Relaxed point defects in AlSbCdTe (Pmn21)

Each is one defect in a periodic cell, named by the atoms that it adds and removes. Nearby atoms may have rearranged, and its site needn't be the most stable one. Unless it was free, the lattice is the bulk crystal's, which may come from another functional.

One interstitial Sb atom (Al12Cd12Sb13Te12, charge +2, atomic moments summing to 0.5 μB), relaxed in r2SCAN:
49
Lattice="0 9.0106 -6.3843 0 9.0106 6.3843 13.3546 0 0" pbc="T T T"
Sb 11.062 9.919 -5.194
Sb 2.187 10.004 -5.061
Sb 6.615 10.017 -5.048
Cd 6.602 12.184 -3.366
Al 2.254 7.997 -3.322
Al 6.617 7.994 -3.327
Al 11.093 8.016 -3.252
Cd 2.315 12.163 -3.311
Cd 11.132 12.274 -2.02
Sb 0.013 8.125 -1.876
Sb 4.433 8.026 -1.803
Sb 8.837 8.075 -1.837
Te 8.871 3.342 -1.574
Te 13.339 3.324 -1.564
Te 4.443 3.336 -1.504
Te 4.469 12.331 -1.476
Te 8.578 12.373 -1.277
Te 0.381 12.374 -1.108
Al 0.009 0.972 -0.273
Al 4.412 1.056 -0.175
Al 8.771 1.089 -0.226
Cd 8.673 5.833 -0.232
Cd 0.037 5.936 -0.226
Cd 4.421 5.832 -0.116
Al 4.435 10.051 -0.108
Al 0.043 9.979 0.019
Al 8.803 10.012 -0.024
Cd 4.417 14.814 -0.032
Cd 0.008 15.012 0.104
Cd 8.817 14.965 0.056
Sb 6.601 9.976 1.441
Sb 11.094 9.986 1.382
Te 11.013 5.777 1.457
Sb 2.27 9.964 1.451
Te 2.188 5.647 1.635
Te 6.617 5.676 1.684
Te 11.089 14.752 1.739
Te 2.236 14.704 1.774
Te 6.607 14.705 1.756
Sb 12.445 3.306 1.869
Al 2.283 7.874 3.062
Al 6.623 7.92 3.101
Al 11.114 7.95 3.108
Cd 2.253 12.166 3.116
Cd 6.625 12.175 3.096
Cd 11.11 12.185 3.082
Sb 0.03 7.896 4.493
Sb 4.434 7.938 4.616
Sb 8.872 7.971 4.56

One interstitial Sb atom (Al12Cd12Sb13Te12, charge -2, atomic moments summing to 0.4 μB), loosely relaxed in r2SCAN:
49
Lattice="0 9.0106 -6.3843 0 9.0106 6.3843 13.3546 0 0" pbc="T T T"
Sb 11.129 8.67 -5.496
Sb 2.176 10.113 -4.976
Sb 6.726 10.117 -4.977
Al 2.21 8.046 -3.286
Al 6.695 8.05 -3.287
Cd 2.154 12.241 -3.189
Cd 6.749 12.244 -3.189
Al 11.133 7.969 -3.007
Cd 11.128 10.884 -2.572
Sb 4.453 8.078 -1.816
Sb 0.082 8.004 -1.66
Sb 8.826 8.011 -1.664
Te 0.144 3.428 -1.585
Te 8.757 3.434 -1.591
Te 4.451 3.392 -1.491
Te 4.451 12.418 -1.496
Te 8.922 12.466 -1.399
Te 13.336 12.461 -1.4
Al 4.451 1.127 -0.079
Cd 4.455 5.896 -0.089
Al 4.452 10.142 -0.137
Al 0.032 10.171 -0.079
Al 8.873 10.175 -0.08
Cd 4.451 14.962 -0.119
Al 9.014 1.214 -0.047
Al 13.242 1.203 -0.045
Cd 9.048 15.024 0.004
Cd 13.211 15.021 0
Cd 8.976 5.825 0.052
Cd 13.281 5.819 0.06
Sb 11.126 2.562 1.144
Sb 2.274 10.098 1.378
Sb 6.632 10.099 1.377
Sb 11.129 10.066 1.369
Te 2.225 14.833 1.646
Te 6.677 14.835 1.646
Te 2.265 5.712 1.715
Te 6.642 5.715 1.717
Te 11.125 5.737 1.883
Te 11.131 14.521 1.934
Al 2.239 8.021 3.03
Al 6.666 8.025 3.033
Cd 2.29 12.325 3.015
Cd 6.608 12.326 3.012
Al 11.128 8.059 3.091
Cd 11.13 12.057 3.282
Sb 0.056 8.14 4.543
Sb 4.451 8.113 4.549
Sb 8.849 8.144 4.546

Sb in place of one Cd atom (Al12Cd11Sb13Te12, charge +3), relaxed in r2SCAN:
48
Lattice="0 9.0106 -6.3843 0 9.0106 6.3843 13.3546 0 0" pbc="T T T"
Sb 2.26 10.075 -4.955
Sb 6.679 10.058 -4.956
Sb 11.098 10.074 -4.954
Al 6.678 7.982 -3.302
Al 2.227 8.064 -3.244
Al 11.129 8.063 -3.243
Cd 2.347 12.238 -3.223
Cd 6.677 12.176 -3.186
Cd 11.011 12.236 -3.223
Sb 4.465 7.947 -1.784
Sb 8.891 7.947 -1.784
Sb 0.001 8.04 -1.771
Te 0.001 3.35 -1.451
Te 4.467 3.359 -1.472
Te 8.889 3.357 -1.471
Te 0.002 12.304 -1.439
Te 4.463 12.303 -1.395
Te 8.894 12.301 -1.397
Al 4.479 1.095 -0.083
Al 8.878 1.093 -0.083
Al 4.461 9.996 -0.072
Al 8.895 9.996 -0.073
Cd 4.578 14.822 -0.095
Cd 8.787 14.819 -0.094
Al 0.001 1.142 0.04
Cd 4.495 5.822 -0.004
Cd 8.861 5.821 -0.004
Cd -0.001 5.864 -0.002
Sb 0.001 14.786 0.001
Al 0.001 9.991 0.062
Sb 6.678 9.983 1.414
Sb 2.244 9.989 1.475
Sb 11.112 9.989 1.473
Te 2.231 5.675 1.729
Te 11.123 5.674 1.73
Te 2.239 14.715 1.716
Te 11.119 14.713 1.719
Te 6.678 5.655 1.779
Te 6.68 14.668 1.787
Al 2.33 7.894 3.133
Al 6.679 7.944 3.106
Al 11.028 7.895 3.134
Cd 2.234 12.114 3.225
Cd 6.678 12.128 3.154
Cd 11.122 12.11 3.226
Sb 0.002 8.094 4.589
Sb 4.493 8.016 4.653
Sb 8.865 8.013 4.654

Cd in place of one Te atom (Al12Cd13Sb12Te11, charge +2), relaxed in r2SCAN:
48
Lattice="0 9.0106 -6.3843 0 9.0106 6.3843 13.3546 0 0" pbc="T T T"
Sb 2.223 9.967 -4.973
Sb 11.141 9.957 -4.97
Sb 6.676 10.032 -4.924
Cd 2.644 12.221 -3.494
Cd 10.833 12.199 -3.44
Al 6.665 7.955 -3.267
Al 11.094 7.949 -3.219
Al 2.256 7.951 -3.229
Cd 6.673 12.183 -3.174
Sb 13.352 7.984 -1.786
Sb 4.466 7.989 -1.745
Sb 8.872 7.971 -1.749
Te 4.449 3.331 -1.419
Te 8.899 3.319 -1.424
Te 13.35 3.35 -1.43
Te 8.924 12.348 -1.374
Te 4.44 12.358 -1.379
Cd 12.485 12.367 -0.802
Al 4.475 1.049 -0.069
Al 0.004 1.087 -0.077
Al 8.88 1.051 -0.053
Al 4.454 10.044 -0.072
Al 8.861 10.02 -0.065
Cd 4.477 5.831 -0.013
Cd 8.882 5.81 -0.012
Cd 13.35 5.828 -0.016
Cd 4.454 14.891 -0.006
Cd 8.822 14.891 0.02
Al 13.338 9.795 0.112
Cd 13.343 15.179 0.214
Sb 6.659 10.03 1.444
Sb 11.065 9.992 1.476
Sb 2.244 10.061 1.453
Te 2.214 5.732 1.742
Te 6.68 5.657 1.768
Te 11.136 5.711 1.758
Te 2.242 14.674 1.771
Te 6.638 14.668 1.783
Te 11.064 14.658 1.781
Al 6.668 7.948 3.1
Al 11.085 7.938 3.201
Al 2.252 7.981 3.155
Cd 2.226 12.191 3.228
Cd 6.67 12.162 3.212
Cd 11.123 12.15 3.228
Sb 0 8.038 4.599
Sb 4.474 8.004 4.624
Sb 8.853 8.001 4.646

Cd in place of one Te atom (Al12Cd13Sb12Te11, charge +4), relaxed in r2SCAN:
48
Lattice="0 9.0106 -6.3843 0 9.0106 6.3843 13.3546 0 0" pbc="T T T"
Sb 11.168 9.976 -5.06
Sb 2.286 9.964 -4.999
Sb 6.692 10.002 -4.963
Cd 10.682 12.252 -3.655
Cd 2.661 12.218 -3.528
Al 2.365 7.939 -3.282
Al 6.665 7.927 -3.323
Cd 6.442 12.201 -3.346
Al 11.119 8.162 -3.149
Sb 0.083 7.999 -1.866
Sb 8.866 7.917 -1.816
Sb 4.519 7.965 -1.758
Te 8.889 3.307 -1.456
Te 8.9 12.34 -1.459
Te 4.485 3.333 -1.439
Te 0.078 3.386 -1.444
Te 4.432 12.369 -1.392
Al 4.506 1.046 -0.121
Al 8.881 1.045 -0.084
Al 0.083 1.132 -0.088
Cd 0.058 5.869 -0.05
Al 8.809 9.935 -0.142
Al 4.503 10.033 -0.133
Cd 4.494 5.815 -0.031
Cd 8.931 5.796 -0.048
Cd 4.517 14.902 -0.05
Cd 8.84 14.987 0.057
Al 0.111 9.539 0.206
Cd 0.113 15.376 0.306
Cd 10.987 12.4 0.385
Sb 11.089 9.828 1.421
Sb 6.675 10.031 1.42
Sb 2.34 10.058 1.452
Te 2.243 5.726 1.719
Te 6.728 5.662 1.709
Te 11.185 5.782 1.708
Te 6.668 14.638 1.754
Te 2.34 14.658 1.755
Te 11.158 14.757 1.83
Al 6.673 7.936 3.041
Al 2.329 7.965 3.122
Cd 2.288 12.191 3.209
Cd 6.662 12.156 3.177
Al 11.13 7.846 3.364
Cd 11.175 12.03 3.383
Sb 4.524 8 4.596
Sb 8.831 8.012 4.613
Sb 0.095 8.09 4.593

Cd in place of one Te atom (Al12Cd13Sb12Te11, charge -2), relaxed in r2SCAN:
48
Lattice="0 9.0106 -6.3843 0 9.0106 6.3843 13.3546 0 0" pbc="T T T"
Sb 6.641 9.993 -4.975
Sb 11.077 9.98 -4.989
Sb 2.15 10.211 -4.761
Al 11.129 7.912 -3.283
Al 2.209 7.984 -3.273
Cd 6.539 12.218 -3.339
Al 6.662 7.969 -3.208
Cd 10.902 11.939 -3.049
Cd 1.808 11.732 -2.147
Sb 13.349 7.813 -1.766
Sb 4.42 8.018 -1.717
Sb 8.916 8.026 -1.745
Te 8.941 3.342 -1.451
Te 4.402 3.334 -1.422
Te 13.336 3.374 -1.432
Te 4.481 12.347 -1.399
Te 8.604 12.368 -1.416
Cd 12.679 12.544 -1.193
Al 0.162 10.094 -0.456
Cd 0.33 14.819 -0.329
Al 8.875 1.027 -0.104
Al 0.016 1.124 -0.018
Al 4.331 1.072 0.02
Cd 4.24 5.85 0.048
Cd 8.964 5.872 0.019
Al 4.507 10.086 -0.007
Al 8.936 10.106 -0.048
Cd 4.504 14.85 0.01
Cd 9.032 14.866 -0.026
Cd 0.026 5.795 0.14
Sb 11.292 10.068 1.274
Sb 2.21 9.996 1.375
Sb 6.724 10.019 1.495
Te 6.617 5.726 1.69
Te 11.286 14.711 1.663
Te 2.288 14.72 1.773
Te 6.759 14.723 1.763
Te 11.104 5.637 1.856
Te 2.179 5.541 1.967
Al 2.211 7.953 3.079
Al 11.182 8.026 3.063
Cd 2.182 12.155 3.136
Cd 11.158 12.2 3.082
Al 6.638 7.956 3.174
Cd 6.665 12.213 3.212
Sb 8.926 8.006 4.567
Sb 0.027 8.161 4.614
Sb 4.393 8.028 4.666

Cd in place of one Te atom (Al12Cd13Sb12Te11, charge -4), relaxed in r2SCAN:
48
Lattice="0 9.0106 -6.3843 0 9.0106 6.3843 13.3546 0 0" pbc="T T T"
Sb 11.109 9.993 -5.018
Sb 6.637 10.075 -4.964
Sb 2.193 10.254 -4.823
Cd 12.145 12.197 -3.542
Al 6.655 8.016 -3.268
Al 2.2 8.08 -3.287
Al 11.133 7.997 -3.235
Cd 6.607 12.108 -2.957
Cd 1.194 12.151 -2.055
Sb 8.878 8.066 -1.754
Sb 0.009 8.01 -1.726
Sb 4.432 8.057 -1.746
Te 8.934 3.308 -1.453
Te 4.177 12.325 -1.534
Te 9.047 12.324 -1.513
Te 4.433 3.315 -1.415
Te 13.339 3.312 -1.418
Cd 12.006 12.466 -0.752
Cd 0.462 14.508 -0.485
Al 0.111 10.257 -0.247
Al 0.053 0.97 -0.061
Al 8.88 0.99 -0.081
Al 4.34 0.996 -0.018
Cd 0.053 5.857 -0.001
Cd 4.335 5.886 0.006
Cd 8.839 5.872 -0.046
Al 4.436 10.144 -0.049
Al 8.97 10.123 -0.018
Cd 4.44 14.751 -0.028
Cd 8.987 14.752 0.036
Sb 6.693 10.043 1.44
Sb 11.229 9.948 1.459
Sb 2.223 10.004 1.456
Te 6.625 5.628 1.745
Te 11.072 5.708 1.674
Te 11.269 14.774 1.741
Te 2.213 5.569 1.821
Te 6.69 14.696 1.778
Te 2.256 14.762 1.82
Al 2.224 7.907 3.06
Al 6.649 7.923 3.098
Cd 11.171 12.226 3.076
Al 11.118 7.92 3.164
Cd 2.201 12.201 3.165
Cd 6.663 12.183 3.219
Sb 8.855 7.915 4.634
Sb 0.039 7.979 4.608
Sb 4.431 7.957 4.626

Cd in place of one Te atom (Al12Cd13Sb12Te11, charge -3, atomic moments summing to 0.4 μB), loosely relaxed in r2SCAN:
48
Lattice="0 9.0106 -6.3843 0 9.0106 6.3843 13.3546 0 0" pbc="T T T"
Sb 11.136 9.968 -5
Sb 6.638 10.053 -4.954
Sb 2.167 10.278 -4.761
Al 2.205 8.047 -3.296
Cd 11.551 12.117 -3.266
Al 11.142 7.935 -3.248
Al 6.659 7.991 -3.25
Cd 6.55 12.16 -3.088
Cd 1.235 12.065 -2.061
Sb 8.897 8.029 -1.753
Sb 0.013 7.911 -1.745
Sb 4.429 8.036 -1.745
Te 4.237 12.332 -1.517
Te 8.894 12.334 -1.53
Te 4.428 3.328 -1.421
Te 8.943 3.32 -1.447
Te 13.348 3.313 -1.439
Cd 0.605 14.54 -0.67
Cd 12.088 12.511 -0.628
Al 0.164 10.165 -0.331
Al 8.884 1.022 -0.062
Al 4.469 10.134 -0.062
Al 8.954 10.114 -0.055
Al 0.076 1.022 -0.043
Al 4.326 1.046 0.014
Cd 0.081 5.805 0.036
Cd 4.322 5.876 0.02
Cd 8.891 5.859 -0.006
Cd 4.469 14.771 -0.029
Cd 8.998 14.784 0.013
Sb 2.242 10.012 1.418
Sb 6.706 10.042 1.445
Sb 11.252 9.983 1.369
Te 6.633 5.678 1.745
Te 11.124 5.689 1.74
Te 11.294 14.727 1.687
Te 6.712 14.701 1.761
Te 2.244 14.759 1.766
Te 2.218 5.564 1.875
Al 2.234 7.938 3.057
Al 6.649 7.958 3.138
Al 11.147 7.965 3.143
Cd 2.212 12.208 3.133
Cd 11.163 12.208 3.079
Cd 6.668 12.194 3.213
Sb 0.048 8.049 4.603
Sb 8.892 7.964 4.632
Sb 4.417 8 4.655

Cd in place of one Te atom (Al12Cd13Sb12Te11, charge -5, atomic moments summing to 0.2 μB), loosely relaxed in r2SCAN:
48
Lattice="0 9.0106 -6.3843 0 9.0106 6.3843 13.3546 0 0" pbc="T T T"
Sb 11.099 9.973 -5.02
Sb 6.634 10.079 -4.962
Sb 2.197 10.239 -4.828
Cd 12.147 12.173 -3.548
Al 2.197 8.079 -3.271
Al 6.653 8.028 -3.245
Al 11.128 7.989 -3.211
Cd 6.603 12.069 -2.894
Cd 1.207 12.123 -2.076
Sb 0.004 8.012 -1.724
Sb 4.426 8.07 -1.743
Sb 8.875 8.085 -1.747
Te 4.132 12.342 -1.553
Te 9.075 12.333 -1.525
Te 4.436 3.316 -1.415
Te 8.939 3.31 -1.448
Te 13.336 3.309 -1.409
Cd 12.006 12.499 -0.773
Cd 0.53 14.494 -0.541
Al 0.091 10.276 -0.283
Al 0.048 0.967 -0.061
Al 8.871 0.983 -0.093
Al 4.429 10.163 -0.071
Cd 4.456 14.749 -0.051
Al 4.341 0.994 -0.032
Cd 0.06 5.858 -0.006
Cd 4.337 5.894 -0.001
Cd 8.837 5.882 -0.047
Al 8.969 10.14 -0.03
Cd 8.998 14.734 0.045
Sb 2.208 10.01 1.44
Sb 6.684 10.041 1.433
Sb 11.221 9.945 1.462
Te 11.075 5.721 1.68
Te 2.218 5.585 1.823
Te 6.625 5.62 1.758
Te 6.693 14.698 1.792
Te 2.267 14.76 1.822
Te 11.282 14.771 1.754
Al 2.216 7.924 3.07
Al 6.646 7.925 3.111
Cd 11.173 12.215 3.083
Al 11.107 7.934 3.193
Cd 2.201 12.193 3.17
Cd 6.672 12.17 3.226
Sb 8.847 7.89 4.649
Sb 0.032 7.98 4.612
Sb 4.422 7.959 4.621

Cd in place of one Sb atom (Al12Cd13Sb11Te12, charge +3), relaxed in r2SCAN:
48
Lattice="0 9.0106 -6.3843 0 9.0106 6.3843 13.3546 0 0" pbc="T T T"
Sb 2.269 9.994 -4.996
Sb 11.085 9.994 -4.993
Sb 6.676 10.019 -4.921
Al 2.24 7.986 -3.243
Al 6.676 7.96 -3.241
Al 11.114 7.984 -3.243
Cd 2.295 12.146 -3.23
Cd 11.055 12.145 -3.225
Cd 6.673 12.17 -3.194
Sb -0.001 7.982 -1.806
Sb 4.447 7.988 -1.744
Sb 8.907 7.986 -1.744
Te 0.002 3.412 -1.459
Te -0.001 12.285 -1.535
Te 4.503 3.36 -1.403
Te 8.859 3.36 -1.404
Te 4.446 12.325 -1.439
Te 8.9 12.325 -1.44
Al 4.504 1.089 -0.072
Al 8.85 1.091 -0.069
Al -0.001 10.026 -0.135
Al 4.506 10.049 -0.079
Al 8.843 10.05 -0.082
Cd 4.534 14.802 -0.071
Cd 8.824 14.804 -0.074
Cd 4.484 5.848 0.01
Cd 8.874 5.846 0.011
Cd 13.351 5.93 0.015
Al -0.001 1.276 0.076
Cd 0.001 14.175 0.492
Sb 2.199 10.134 1.421
Sb 11.151 10.13 1.416
Sb 6.676 10.04 1.467
Te 2.198 5.675 1.777
Te 6.678 5.666 1.787
Te 11.153 5.674 1.782
Te 2.356 14.718 1.763
Te 6.679 14.699 1.76
Te 10.999 14.716 1.763
Al 2.608 7.972 2.899
Al 10.75 7.974 2.902
Al 6.679 7.955 3.1
Cd 6.681 12.219 3.169
Cd 2.321 12.259 3.247
Cd 11.04 12.255 3.243
Cd 13.348 9.136 3.758
Sb 4.523 8.012 4.672
Sb 8.834 8.016 4.673

Cd in place of one Sb atom (Al12Cd13Sb11Te12, charge +5), relaxed in r2SCAN:
48
Lattice="0 9.0106 -6.3843 0 9.0106 6.3843 13.3546 0 0" pbc="T T T"
Sb 11.024 9.945 -4.938
Sb 2.33 9.956 -4.932
Sb 6.678 9.953 -4.929
Cd 6.681 12.151 -3.295
Al 2.271 7.939 -3.208
Al 6.677 7.93 -3.223
Al 11.083 7.93 -3.21
Cd 2.329 12.058 -3.112
Cd 11.016 12.05 -3.12
Sb -0.001 7.937 -1.841
Sb 4.464 7.962 -1.713
Sb 8.892 7.968 -1.714
Te 13.348 12.29 -1.506
Te 4.543 3.347 -1.37
Te 8.811 3.338 -1.374
Te 0.005 3.399 -1.382
Te 4.534 12.336 -1.438
Te 8.823 12.333 -1.435
Al 0.001 9.987 -0.211
Al 4.676 10.074 -0.15
Al 4.516 1.075 -0.075
Al 8.836 1.067 -0.081
Al 8.709 10.075 -0.137
Cd 4.479 5.831 0.025
Cd 8.856 5.825 0.012
Cd 4.553 14.78 -0.035
Cd 8.808 14.774 -0.03
Cd 13.344 6.086 0.142
Al 0 1.509 0.459
Cd 13.348 14.19 0.51
Sb 2.271 10.034 1.353
Sb 11.102 10.023 1.374
Sb 6.684 10.01 1.561
Te 11.127 5.543 1.775
Te 2.206 5.551 1.78
Te 6.672 5.654 1.779
Te 2.36 14.695 1.765
Te 6.677 14.685 1.785
Te 10.99 14.677 1.779
Al 2.805 7.844 2.756
Al 10.543 7.832 2.765
Cd 0.024 10.427 3.006
Al 6.663 7.89 3.153
Cd 6.677 12.238 3.164
Cd 2.477 12.272 3.224
Cd 10.901 12.251 3.249
Sb 4.498 7.976 4.705
Sb 8.832 7.964 4.701

Cd in place of one Sb atom (Al12Cd13Sb11Te12, charge +4, atomic moments summing to 0.4 μB), relaxed in r2SCAN:
48
Lattice="0 9.0106 -6.3843 0 9.0106 6.3843 13.3546 0 0" pbc="T T T"
Sb 2.291 9.982 -4.985
Sb 11.066 9.977 -4.988
Sb 6.678 9.993 -4.926
Al 2.253 7.977 -3.235
Al 6.679 7.951 -3.233
Al 11.102 7.972 -3.237
Cd 2.304 12.114 -3.193
Cd 11.043 12.104 -3.191
Cd 6.677 12.158 -3.23
Sb 0 7.98 -1.825
Sb 4.453 7.978 -1.73
Sb 8.904 7.976 -1.728
Te 0.003 3.428 -1.465
Te 13.351 12.299 -1.527
Te 4.51 3.354 -1.396
Te 8.846 3.351 -1.4
Te 4.474 12.308 -1.428
Te 8.877 12.302 -1.423
Al 0.004 10.025 -0.165
Al 4.512 1.085 -0.076
Al 8.842 1.085 -0.078
Al 4.574 10.042 -0.087
Al 8.79 10.037 -0.079
Cd 4.54 14.78 -0.06
Cd 8.817 14.776 -0.061
Cd 4.476 5.836 0.013
Cd 8.87 5.831 0.01
Cd 13.351 5.985 0.041
Al 0.002 1.364 0.175
Cd 0.002 14.19 0.504
Sb 2.198 10.118 1.425
Sb 11.172 10.105 1.435
Sb 6.678 10.026 1.528
Te 2.196 5.631 1.774
Te 11.149 5.619 1.77
Te 6.674 5.652 1.78
Te 2.363 14.719 1.764
Te 6.678 14.698 1.765
Te 10.994 14.712 1.763
Al 2.686 7.924 2.838
Al 10.639 7.911 2.824
Al 6.671 7.913 3.121
Cd 6.676 12.241 3.173
Cd 2.362 12.28 3.242
Cd 10.998 12.274 3.244
Cd 0.018 9.618 3.542
Sb 4.511 7.991 4.686
Sb 8.83 7.989 4.687

Al in place of one Te atom (Al13Cd12Sb12Te11, charge +3), relaxed in r2SCAN:
48
Lattice="0 9.0106 -6.3843 0 9.0106 6.3843 13.3546 0 0" pbc="T T T"
Sb 2.194 9.954 -4.997
Sb 11.087 10.025 -4.945
Sb 6.661 10.134 -4.937
Cd 2.687 12.303 -3.598
Cd 10.651 12.282 -3.481
Al 2.151 7.826 -3.329
Al 6.604 8.067 -3.295
Al 10.975 7.993 -3.233
Cd 6.707 12.273 -3.182
Sb 13.259 7.832 -1.793
Sb 4.34 8.096 -1.764
Sb 8.779 8.046 -1.734
Al 2.006 10.271 -1.697
Te 13.305 3.343 -1.448
Te 4.391 3.395 -1.415
Te 8.887 3.384 -1.436
Te 4.466 12.402 -1.381
Te 8.885 12.444 -1.352
Al 4.476 1.106 -0.068
Al 8.859 1.113 -0.077
Al 13.286 1.118 -0.066
Al 8.867 10.112 -0.095
Cd 13.251 5.732 0.028
Cd 4.379 5.906 -0.008
Cd 8.818 5.87 -0.026
Al 4.504 10.113 0.027
Cd 4.481 14.943 0.006
Cd 8.797 14.975 0.019
Al 0.022 9.649 0.141
Cd 13.229 15.309 0.256
Sb 11.095 10.11 1.396
Sb 2.263 9.993 1.538
Sb 6.712 10.099 1.489
Te 6.603 5.73 1.74
Te 2.144 5.774 1.748
Te 2.195 14.605 1.672
Te 11.05 5.792 1.759
Te 6.614 14.746 1.818
Te 11.005 14.717 1.787
Al 6.673 7.995 3.108
Al 11.06 8.06 3.144
Cd 2.179 12.193 3.241
Cd 6.636 12.247 3.244
Cd 11.09 12.213 3.197
Al 2.255 7.955 3.263
Sb 4.497 8.049 4.65
Sb 8.856 8.069 4.63
Sb 13.307 8.092 4.598

Al in place of one Te atom (Al13Cd12Sb12Te11, charge +5), relaxed in r2SCAN:
48
Lattice="0 9.0106 -6.3843 0 9.0106 6.3843 13.3546 0 0" pbc="T T T"
Sb 2.236 10.006 -4.957
Sb 11.12 9.997 -4.956
Sb 6.679 10.171 -4.773
Al 0.002 9.794 -3.55
Cd 2.663 12.342 -3.446
Cd 10.689 12.335 -3.45
Al 6.679 7.972 -3.289
Al 2.358 7.861 -3.174
Al 11.001 7.853 -3.174
Cd 6.676 12.355 -3.052
Sb 0.001 7.937 -1.678
Sb 4.533 8.057 -1.712
Sb 8.825 8.053 -1.714
Te 0.002 3.403 -1.456
Te 4.454 3.426 -1.39
Te 8.905 3.426 -1.388
Te 4.412 12.423 -1.337
Te 8.943 12.418 -1.338
Al -0.001 1.113 -0.198
Al 4.692 1.16 -0.134
Al 8.668 1.158 -0.134
Al 4.509 10.11 -0.057
Al 8.846 10.105 -0.058
Cd 4.56 5.907 0.005
Cd 8.791 5.906 0.006
Cd 8.862 14.929 0.05
Cd 4.494 14.935 0.053
Cd -0.001 5.569 0.287
Cd 0.003 15.294 0.29
Al 13.352 9.68 0.378
Sb 2.322 10.095 1.482
Sb 6.678 10.116 1.483
Sb 11.03 10.092 1.485
Te 2.312 5.83 1.764
Te 6.676 5.754 1.844
Te 11.042 5.826 1.766
Te 2.258 14.676 1.78
Te 6.679 14.707 1.791
Te 11.098 14.671 1.776
Al 6.674 8.054 3.143
Al 2.289 8.069 3.22
Al 11.064 8.065 3.223
Cd 2.268 12.211 3.248
Cd 6.681 12.247 3.23
Cd 11.092 12.211 3.249
Sb 0 8.027 4.589
Sb 4.488 8.053 4.705
Sb 8.862 8.052 4.704

Al in place of one Te atom (Al13Cd12Sb12Te11, charge +2, atomic moments summing to 0.4 μB), relaxed in r2SCAN:
48
Lattice="0 9.0106 -6.3843 0 9.0106 6.3843 13.3546 0 0" pbc="T T T"
Sb 2.222 9.969 -4.996
Sb 11.126 9.968 -4.995
Sb 6.674 10.059 -4.945
Cd 2.635 12.241 -3.547
Cd 10.696 12.235 -3.543
Al 6.677 7.981 -3.289
Al 11.076 7.952 -3.259
Al 2.28 7.968 -3.243
Cd 6.665 12.204 -3.18
Sb 13.351 7.839 -1.864
Sb 4.48 8.003 -1.759
Sb 8.878 7.996 -1.768
Te 4.458 3.335 -1.452
Te 8.898 3.333 -1.45
Te 13.353 3.295 -1.464
Te 4.404 12.375 -1.403
Te 8.923 12.369 -1.407
Al 0.127 12.19 -0.208
Al 13.35 1.046 -0.087
Al 4.477 1.057 -0.088
Al 8.873 1.054 -0.089
Al 4.466 10.061 -0.091
Al 8.891 10.055 -0.097
Cd 13.347 5.746 -0.038
Cd 4.478 5.834 -0.042
Cd 8.865 5.832 -0.044
Al 13.341 9.608 0.022
Cd 0.019 14.916 0.033
Cd 4.49 14.905 -0.028
Cd 8.875 14.897 -0.027
Sb 2.229 10.057 1.428
Sb 6.679 10.06 1.417
Sb 11.116 10.056 1.433
Te 6.671 5.672 1.747
Te 2.216 5.764 1.717
Te 11.125 5.754 1.718
Te 6.68 14.703 1.747
Te 11.095 14.7 1.731
Te 2.286 14.715 1.753
Al 6.676 7.974 3.066
Al 2.236 7.991 3.178
Al 11.108 7.987 3.169
Cd 2.24 12.232 3.199
Cd 6.679 12.205 3.168
Cd 11.113 12.228 3.195
Sb 4.485 8.022 4.599
Sb 8.865 8.016 4.602
Sb 13.349 7.991 4.62

Al in place of one Te atom (Al13Cd12Sb12Te11, charge +4, atomic moments summing to 0.5 μB), relaxed in r2SCAN:
48
Lattice="0 9.0106 -6.3843 0 9.0106 6.3843 13.3546 0 0" pbc="T T T"
Sb 2.175 9.944 -4.981
Sb 11.07 10.062 -4.961
Sb 6.652 10.153 -4.947
Cd 2.554 12.243 -3.474
Cd 10.622 12.316 -3.501
Al 2.209 7.771 -3.386
Al 10.973 8.028 -3.267
Al 6.652 8.073 -3.336
Cd 6.656 12.278 -3.183
Sb 4.398 8.034 -1.765
Sb 13.31 7.95 -1.831
Sb 8.798 8.039 -1.739
Al 2.224 9.981 -1.613
Te 4.384 3.391 -1.434
Te 8.878 3.396 -1.441
Te 13.319 3.397 -1.441
Te 4.416 12.376 -1.356
Te 8.853 12.463 -1.375
Al 4.462 1.121 -0.061
Al 8.846 1.123 -0.09
Al 13.271 1.155 -0.066
Al 8.867 10.129 -0.14
Cd 13.282 5.801 0.027
Cd 4.38 5.851 0.025
Cd 8.813 5.87 -0.021
Al 4.591 10.09 0.038
Cd 4.475 14.968 -0.015
Cd 8.812 14.966 0.044
Cd 13.219 15.347 0.212
Al 13.305 9.583 0.256
Sb 11.034 10.123 1.44
Sb 2.273 10.02 1.477
Sb 6.764 10.099 1.513
Te 2.177 14.573 1.623
Te 6.605 5.734 1.747
Te 11.062 5.818 1.734
Te 2.145 5.719 1.772
Te 6.601 14.749 1.8
Te 11.038 14.737 1.792
Al 6.671 7.99 3.122
Al 2.233 7.936 3.226
Al 11.022 8.055 3.159
Cd 2.173 12.207 3.236
Cd 11.095 12.249 3.221
Cd 6.636 12.27 3.24
Sb 4.469 8.076 4.631
Sb 13.296 8.146 4.573
Sb 8.836 8.053 4.657
